Relaxed structures from a DFT study of gaseous TaCl4(NSi2H6); name: tetrachloro(disilylamido)tantalum

They can include metastable forms and fragments. An ion may have rearranged or come apart. Learned potentials proposed many of the starting structures.

The neutral form of TaCl4(NSi2H6) (4 Cl, 6 H, 1 N, 2 Si and 1 Ta atoms, singlet), relaxed in ωB97X-D3(BJ):
14
pbc="F F F"
Ta -0.908 1.348 0.542
Cl -3.161 0.947 0.732
Cl -1.26 2.13 -1.631
Cl -0.679 0.748 2.788
Cl 0.351 3.225 0.945
Si 1.213 -0.024 -1.425
N 0.102 -0.15 -0.059
Si -0.034 -1.727 0.722
H 0.494 -0.345 -2.678
H 1.793 1.334 -1.46
H 2.282 -1.023 -1.175
H 0.248 -2.731 -0.335
H -1.409 -1.904 1.229
H 0.967 -1.829 1.806

The cation of TaCl4(NSi2H6) (4 Cl, 6 H, 1 N, 2 Si and 1 Ta atoms, charge +1, doublet), relaxed in ωB97X-D3(BJ):
14
pbc="F F F"
Ta 1.497 0.081 0.848
Cl 1.243 2.204 -0.001
Cl 2.247 0.708 2.865
Cl 3.218 -0.604 -0.368
Cl 0.646 -1.95 1.502
Si -0.498 -0.642 -1.986
N -0.279 -0.069 -0.297
Si -1.475 0.539 0.881
H 0.415 0.209 -2.777
H -1.924 -0.464 -2.323
H -0.069 -2.055 -1.933
H -2.057 1.789 0.364
H -0.543 0.801 2.03
H -2.421 -0.546 1.194

The anion of TaCl4(NSi2H6) (4 Cl, 6 H, 1 N, 2 Si and 1 Ta atoms, charge -1, doublet), relaxed in ωB97X-D3(BJ):
14
pbc="F F F"
Ta -0.914 1.357 0.574
Cl 0.178 3.171 1.599
Cl -1.151 0.268 2.725
Cl -0.665 2.424 -1.586
Cl -3.253 1.387 0.335
Si 1.427 0.044 -1.196
N 0.127 -0.184 -0.077
Si -0.253 -1.785 0.46
H 0.999 -0.052 -2.615
H 2.151 1.314 -0.958
H 2.404 -1.066 -0.963
H 0.163 -2.721 -0.633
H -1.708 -1.974 0.659
H 0.496 -2.185 1.677

The neutral form of TaCl3(NSi2H6) (3 Cl, 6 H, 1 N, 2 Si and 1 Ta atoms, doublet), relaxed in ωB97X-D3(BJ):
13
pbc="F F F"
Ta -0.225 1.019 1.297
Cl -2.497 1.416 1.349
Cl 1.288 0.325 2.895
Cl 0.536 3.156 0.927
Si -0.586 -1.585 0.338
N 0.082 -0.135 -0.277
Si 0.805 0.31 -1.792
H -0.991 -1.043 1.708
H -1.814 -2.058 -0.337
H 0.378 -2.685 0.561
H 2.19 0.786 -1.565
H 0.007 1.384 -2.431
H 0.825 -0.889 -2.673

The cation of TaCl3(NSi2H6) (3 Cl, 6 H, 1 N, 2 Si and 1 Ta atoms, charge +1, singlet), relaxed in ωB97X-D3(BJ):
13
pbc="F F F"
Ta -0.335 1.026 1.291
Cl -2.545 1.257 1.581
Cl 0.838 0.421 3.101
Cl 0.428 3.024 0.686
Si -0.515 -1.606 0.254
N 0.089 -0.022 -0.219
Si 0.897 0.361 -1.773
H -1.026 -1.165 1.613
H -1.649 -2.037 -0.579
H 0.573 -2.582 0.433
H 2.251 0.846 -1.438
H 0.076 1.393 -2.434
H 0.918 -0.916 -2.518

The anion of TaCl3(NSi2H6) (3 Cl, 6 H, 1 N, 2 Si and 1 Ta atoms, charge -1, singlet), relaxed in ωB97X-D3(BJ):
13
pbc="F F F"
Ta -0.622 0.708 1.275
Cl -2.137 1.912 2.703
Cl 0.829 0.231 3.073
Cl -0.115 2.689 0.037
Si -0.286 -1.623 0.517
N 0.293 -0.195 -0.284
Si 0.971 0.23 -1.785
H -2.145 0.03 0.719
H -1.22 -2.441 -0.318
H 0.823 -2.545 0.923
H 2.15 1.133 -1.662
H -0.002 0.873 -2.713
H 1.461 -1.002 -2.484
